Relaxed structures: Zn0.1875Cd0.8125Se/Hg0.1875Cd0.5Mg0.3125S0.5Se0.5 on InP(001)

Each layer is strained to the substrate's lattice, and an alloy is one quasirandom cell.

Bulk Hg0.1875Cd0.5Mg0.3125S0.5Se0.5, strained in its (001) plane (8 Cd, 3 Hg, 5 Mg, 8 S and 8 Se atoms), relaxed in r2SCAN+rVV10:
32
Lattice="8.3226 0 0 0 8.3226 0 0 0 12.0007" pbc="T T T"
Cd 4.168 4.166 0.726
Cd 4.262 8.311 0.681
Mg 8.258 8.259 0.746
Hg 8.293 4.226 0.796
Se 2.07 8.292 2.147
S 2.105 4.191 2.21
S 6.297 8.229 2.21
S 6.19 4.223 2.277
Cd 6.251 2.048 3.584
Cd 2.07 2.122 3.672
Mg 6.186 6.243 3.659
Cd 2.132 6.2 3.773
Se 8.291 2.043 5.249
Se 4.192 2.091 5.22
S 4.257 6.223 5.165
Se 8.238 6.298 5.203
Cd 4.222 8.24 6.71
Cd 4.265 4.236 6.752
Hg 8.219 4.186 6.82
Mg 8.282 8.319 6.766
Se 2.06 0.001 8.208
Se 2.111 4.179 8.28
S 6.197 4.182 8.415
Se 6.284 8.302 8.355
Cd 2.133 2.064 9.844
Mg 6.182 2.135 9.76
Mg 6.242 6.186 9.823
Hg 2.046 6.277 9.903
S 4.242 6.223 11.236
Se 8.246 2.038 11.284
S 4.246 2.092 11.251
S 8.215 6.303 11.285

A superlattice of the two layers (33 Cd, 4 Hg, 7 Mg, 12 S, 36 Se and 4 Zn atoms), relaxed in r2SCAN:
96
Lattice="8.3226 0 0 0 8.3226 0 0 0 36.6609" pbc="T T T"
Cd 8.313 4.174 0.747
Cd 4.184 4.221 0.758
Cd 4.167 8.258 0.776
Zn 8.317 8.293 0.765
Se 1.957 8.299 2.229
Se 6.367 8.307 2.248
Se 2.076 4.174 2.331
Se 6.259 4.168 2.367
Cd 2.006 2.047 3.873
Cd 6.321 2.042 3.898
Cd 1.997 6.266 3.911
Cd 6.331 6.273 3.923
Se 4.157 2.069 5.379
Se 4.161 6.251 5.393
Se 0.011 2.077 5.616
Se 0.007 6.243 5.645
Zn 0.007 0.007 6.973
Cd 4.163 0.003 6.983
Zn 0.006 4.152 6.979
Cd 4.163 4.156 6.975
Se 1.97 0.002 8.426
Se 6.361 0.002 8.423
Se 1.966 4.162 8.447
Se 6.364 4.161 8.444
Cd 2.012 2.069 10.043
Cd 6.315 2.069 10.044
Cd 2.012 6.257 10.045
Cd 6.315 6.256 10.046
Se 4.162 2.09 11.551
Se 4.162 6.237 11.558
Se 0.003 1.976 11.743
Se 0.004 6.357 11.749
Zn 0.002 0.009 13.203
Cd 4.16 0.007 13.158
Cd 0.01 4.164 13.201
Cd 4.154 4.159 13.171
Se 6.342 0.014 14.647
Se 1.981 0.018 14.657
Se 2.09 4.152 14.798
Se 6.235 4.155 14.769
Cd 6.284 2.051 16.329
Cd 2.052 6.29 16.314
Cd 6.265 6.279 16.295
Cd 2.037 2.039 16.36
Se 4.174 2.075 17.901
Se 4.166 6.244 17.872
Se 8.311 6.33 17.942
Se 8.305 2.018 18.009
Cd 4.161 4.17 19.495
Hg 8.306 4.207 19.532
Cd 4.229 8.311 19.486
Mg 8.252 8.305 19.545
S 2.101 4.187 20.991
S 6.205 4.226 21.019
S 6.286 8.234 20.98
Se 2.045 8.303 20.958
Cd 6.25 2.06 22.352
Mg 6.19 6.239 22.414
Cd 2.066 2.134 22.467
Cd 2.122 6.195 22.549
S 4.263 6.225 23.915
Se 8.281 2.031 24.026
Se 4.199 2.098 23.99
Se 8.225 6.296 23.968
Cd 4.268 4.246 25.509
Cd 4.223 8.238 25.464
Mg 8.28 8.303 25.534
Hg 8.222 4.182 25.577
Se 2.06 0 26.959
Se 2.114 4.179 27.031
Se 6.282 8.303 27.108
S 6.2 4.184 27.162
Mg 6.179 2.141 28.49
Cd 2.13 2.065 28.594
Mg 6.242 6.185 28.552
Hg 2.05 6.275 28.653
Se 8.232 2.03 30.018
S 4.254 2.106 29.984
S 4.255 6.213 29.97
S 8.206 6.289 30.011
Cd 4.271 8.314 31.393
Cd 4.184 4.168 31.482
Hg 8.288 4.218 31.53
Mg 8.229 8.241 31.462
Se 2.059 8.283 32.813
S 2.099 4.189 32.942
S 6.291 8.224 32.937
S 6.206 4.23 33.045
Cd 6.272 2.033 34.325
Cd 2.05 2.086 34.356
Mg 6.187 6.265 34.41
Cd 2.133 6.23 34.471
Se 4.168 2.073 35.903
S 4.238 6.245 35.88
Se 8.26 6.351 35.931
Se 8.316 1.959 35.989
